Relaxed structures: Yb3Ge5 on CdSe(0001)

The contact is strained to fit the semiconductor's face, in one or more orientations, and the learned potential PET-MAD chose the terminations. DFT then relaxed each cell, with the semiconductor's middle held.

A periodic cell with two interfaces (Cd49Ge45Se57Yb36), relaxed in r2SCAN:
187
Lattice="-2.1731 11.2916 0 -8.6923 -7.5277 0 -0.4852 -0.3007 41.8287" pbc="T T T"
Se -8.692 -5.019 1.332
Se -6.519 -1.255 1.332
Se -2.173 -1.255 1.332
Se -8.692 2.509 1.332
Se -4.346 2.509 1.332
Se -6.519 6.273 1.332
Se -2.173 6.273 1.332
Cd -6.519 -3.764 2.212
Cd -8.692 0 2.212
Cd -4.346 0 2.212
Cd -10.865 3.764 2.212
Cd -6.519 3.764 2.212
Cd -2.173 3.764 2.212
Cd -4.346 7.528 2.212
Se -6.519 -3.764 4.877
Se -8.692 0 4.877
Se -4.346 0 4.877
Se -10.865 3.764 4.877
Se -6.519 3.764 4.877
Se -2.173 3.764 4.877
Se -4.346 7.528 4.877
Cd -8.692 -5.019 5.757
Cd -6.519 -1.255 5.757
Cd -2.173 -1.255 5.757
Cd -8.692 2.509 5.757
Cd -4.346 2.509 5.757
Cd -6.519 6.273 5.757
Cd -2.173 6.273 5.757
Se -8.726 -5.162 8.432
Se -6.636 -1.235 8.382
Se -8.798 2.721 8.444
Se -6.507 6.604 8.428
Se -1.98 -1.356 8.454
Se -4.604 2.337 8.526
Se -1.986 6.159 8.677
Cd -6.65 4.093 9.134
Cd -4.274 -0.389 9.167
Cd -2.295 3.461 9.218
Cd -6.7 -3.716 9.357
Cd -8.532 0.315 9.415
Cd -4.186 7.481 9.567
Cd -8.766 -7.506 9.793
Yb -5.384 1.888 11.554
Yb -1.266 5.701 11.637
Se -4.522 -0.89 11.807
Se -6.451 4.634 11.771
Se -7.291 -3.383 11.946
Se -2.613 3.023 11.863
Se -8.295 0.704 12.139
Se -3.717 7.262 12.204
Se -0.167 -0.022 12.434
Yb -4.39 -3.755 13.02
Yb -8.384 3.538 13.407
Yb -4.248 4.726 13.619
Yb -8.949 -4.815 13.701
Yb -6.724 -1.188 13.721
Yb -2.809 0.201 13.685
Yb -1.953 8.451 14.285
Ge -4.999 2.084 14.644
Ge -1.643 5.141 14.789
Ge -4.278 -1.912 15.714
Ge -5.873 6.099 15.707
Ge -6.168 -3.966 15.831
Ge -7.535 -6.183 15.896
Ge -2.807 2.98 15.883
Ge -1.786 -1.421 15.964
Ge -8.065 -0.004 16.048
Ge -6.395 3.625 16.02
Ge -8.304 -2.553 16.125
Ge -5.535 0.222 16.145
Ge -1.284 1.031 16.05
Ge -8.788 2.726 16.123
Ge -3.343 6.46 16.119
Yb -9.02 -4.572 18.13
Yb -6.388 -1.863 18.147
Yb -9.945 -0.964 18.136
Yb -3.376 0.312 18.094
Yb -4.306 4.376 18.071
Yb -7.768 5.295 18.124
Yb -4.815 7.99 18.063
Yb -10.781 3.137 18.192
Yb -6.908 1.735 18.271
Ge -4.369 2.246 20.227
Ge -5.868 6.243 20.249
Ge -2.212 8.499 20.213
Ge -7.699 -6.253 20.294
Ge -6.539 -4.033 20.255
Ge -8.515 -2.494 20.31
Ge -4.34 -2.233 20.299
Ge -2.017 -1.235 20.303
Ge -8.019 -0.05 20.307
Ge -1.527 1.231 20.294
Ge -6.357 3.794 20.349
Ge -2.169 4.052 20.256
Ge -3.369 6.274 20.314
Ge -5.503 0.011 20.358
Ge -8.699 2.792 20.378
Yb -9.025 -4.575 22.435
Yb -6.456 -1.952 22.444
Yb -9.922 -0.773 22.417
Yb -10.835 3.064 22.421
Yb -4.268 4.304 22.436
Yb -7.732 5.51 22.446
Yb -4.658 7.958 22.417
Yb -3.4 0.496 22.454
Yb -6.821 1.701 22.457
Ge -4.595 -3.04 24.509
Ge -7.775 -0.231 24.533
Ge -1.276 1.004 24.543
Ge -5.591 6.01 24.523
Ge -2.58 8.486 24.518
Ge -6.928 -4.064 24.579
Ge -8.867 -2.468 24.575
Ge -2.368 -1.247 24.611
Ge -5.285 -0.223 24.641
Ge -8.96 2.014 24.553
Ge -4.747 2.213 24.602
Ge -2.437 3.243 24.586
Ge -6.682 3.784 24.643
Ge -9.65 4.784 24.564
Ge -3.087 6.042 24.606
Yb -9.054 -4.535 26.674
Yb -6.38 -2.042 26.676
Yb -9.832 -0.588 26.665
Yb -3.356 0.575 26.746
Yb -6.949 1.726 26.74
Yb -10.796 3.032 26.663
Yb -4.177 4.292 26.742
Yb -7.736 5.639 26.67
Yb -4.73 7.924 26.658
Se -4.104 -1.69 28.393
Se -8.564 3.503 28.391
Se -1.825 4.782 28.393
Se -7.622 -0.35 28.576
Se -1.214 1.071 28.571
Se -5.657 5.911 28.57
Se -2.657 8.481 28.701
Se -4.823 2.211 28.753
Cd -6.989 -4.072 29.214
Cd -5.413 -0.101 30.03
Cd -2.528 2.854 30.036
Cd -6.538 3.873 30.027
Cd -9.765 -0.795 30.061
Cd -10.634 3.195 30.061
Cd -4.956 7.979 30.061
Se -7.002 -4.063 32.164
Se -9.214 -0.365 32.551
Se -4.905 -0.298 32.559
Se -2.621 3.4 32.562
Se -6.968 3.527 32.556
Se -4.868 7.295 32.552
Se -2.581 10.993 32.55
Cd -9.02 -5.262 33.413
Cd -7.035 -1.715 33.413
Cd -2.648 -1.49 33.431
Cd -9.129 2.17 33.431
Cd -4.833 2.212 33.449
Cd -2.716 5.953 33.431
Cd -7.127 6.08 33.413
Se -9.177 -5.319 36.072
Se -7.004 -1.555 36.072
Se -2.658 -1.555 36.072
Se -9.177 2.209 36.072
Se -4.831 2.209 36.072
Se -7.004 5.972 36.072
Se -2.658 5.972 36.072
Cd -7.004 -4.065 36.952
Cd -9.177 -0.301 36.952
Cd -4.831 -0.301 36.952
Cd -0.485 -0.301 36.952
Cd -7.004 3.463 36.952
Cd -2.658 3.463 36.952
Cd -4.831 7.227 36.952
Se -7.004 -4.065 39.617
Se -9.177 -0.301 39.617
Se -4.831 -0.301 39.617
Se -0.485 -0.301 39.617
Se -7.004 3.463 39.617
Se -2.658 3.463 39.617
Se -4.831 7.227 39.617
Cd -9.177 -5.319 40.496
Cd -7.004 -1.555 40.496
Cd -2.658 -1.555 40.496
Cd -9.177 2.209 40.496
Cd -4.831 2.209 40.496
Cd -7.004 5.972 40.496
Cd -2.658 5.972 40.496
